Relaxed structures: P63/mmc Lu(10-10) on P42/nmc ZrO2(001)

2 cells of Lu(10-10) on 3 of ZrO2(001), with [1-210] along [100]; the film is strained by +2.7% and −1.2% in the plane and −0.9% along its normal. The learned potential PET-MAD placed the film on the substrate, for up to three pairs of terminations. DFT then relaxed up to 6 Å on each side of the interface, with the rest of the substrate held and the rest of the film rigid, and the same atoms of each slab alone.

The interface (Lu16O42Zr21), relaxed in r2SCAN+rVV10:
79
Lattice="3.5958 0 0 0 10.7875 0 0 0 43.2" pbc="T T F"
O 1.779 0.008 7.408
O 1.779 3.604 7.408
O 1.779 7.199 7.408
Zr 1.781 1.804 8.355
Zr 1.781 5.4 8.355
Zr 1.781 8.995 8.355
O 3.58 1.808 9.293
O 3.58 5.404 9.293
O 3.58 9 9.293
O 1.781 0.009 10.025
O 1.781 3.605 10.025
O 1.781 7.201 10.025
Zr 3.577 0.001 10.995
Zr 3.577 3.597 10.995
Zr 3.577 7.193 10.995
O 3.589 1.799 12
O 3.589 5.395 12
O 3.589 8.991 12
O 1.796 0 12.605
O 1.796 3.596 12.605
O 1.796 7.192 12.605
Zr 1.798 1.798 13.614
Zr 1.798 5.394 13.614
Zr 1.798 8.99 13.614
O 0 1.798 14.655
O 0 5.394 14.655
O 0 8.99 14.655
O 1.798 0 15.174
O 1.798 3.596 15.174
O 1.798 7.192 15.174
Zr 0 0 16.215
Zr 0 3.596 16.215
Zr 0 7.192 16.215
O 0 1.798 17.256
O 0 5.394 17.256
O 0 8.99 17.256
O 1.798 0 17.774
O 1.798 3.596 17.774
O 1.798 7.192 17.774
Zr 1.798 1.798 18.816
Zr 1.798 5.394 18.816
Zr 1.798 8.99 18.816
O 0 5.397 19.821
O 3.595 1.815 19.888
O 3.595 8.987 19.89
O 1.795 0.009 20.253
O 1.797 3.586 20.416
O 1.797 7.212 20.42
Zr 3.592 0.029 21.357
Zr 0 3.582 21.442
Zr 3.595 7.24 21.452
O 3.588 5.405 22.355
O 3.588 1.801 22.543
O 3.588 9.037 22.547
O 1.792 0.031 22.67
O 1.789 3.583 23.07
O 1.789 7.256 23.065
Zr 1.789 5.411 23.897
Zr 1.792 9.21 23.924
Zr 1.79 1.634 23.956
O 3.586 5.609 24.829
O 3.585 2.192 25.526
O 3.583 8.673 25.56
Lu 3.585 0.035 26.202
Lu 3.584 5.37 26.821
Lu 1.786 2.625 27.024
Lu 1.785 8.235 27.025
Lu 1.784 0.093 29.209
Lu 1.785 5.605 29.366
Lu 3.583 2.854 30.03
Lu 3.583 8.235 30.076
Lu 3.582 0.12 32.214
Lu 3.582 5.514 32.214
Lu 1.786 2.818 33.158
Lu 1.786 8.212 33.158
Lu 1.785 0.122 35.047
Lu 1.785 5.516 35.047
Lu 3.579 2.819 35.996
Lu 3.579 8.213 35.996

The strained slab of P63/mmc Lu(10-10) alone (Lu16), relaxed in r2SCAN+rVV10:
16
Lattice="3.5958 0 0 0 10.7875 0 0 0 23.04" pbc="T T F"
Lu 3.551 0.247 6.56
Lu 3.551 5.641 6.56
Lu 1.754 2.944 7.605
Lu 1.754 8.337 7.605
Lu 1.753 0.247 9.433
Lu 1.753 5.641 9.433
Lu 3.552 2.944 10.452
Lu 3.552 8.338 10.452
Lu 3.55 0.248 12.531
Lu 3.55 5.641 12.531
Lu 1.755 2.946 13.475
Lu 1.755 8.339 13.475
Lu 1.754 0.249 15.364
Lu 1.754 5.643 15.364
Lu 3.548 2.946 16.314
Lu 3.548 8.34 16.314
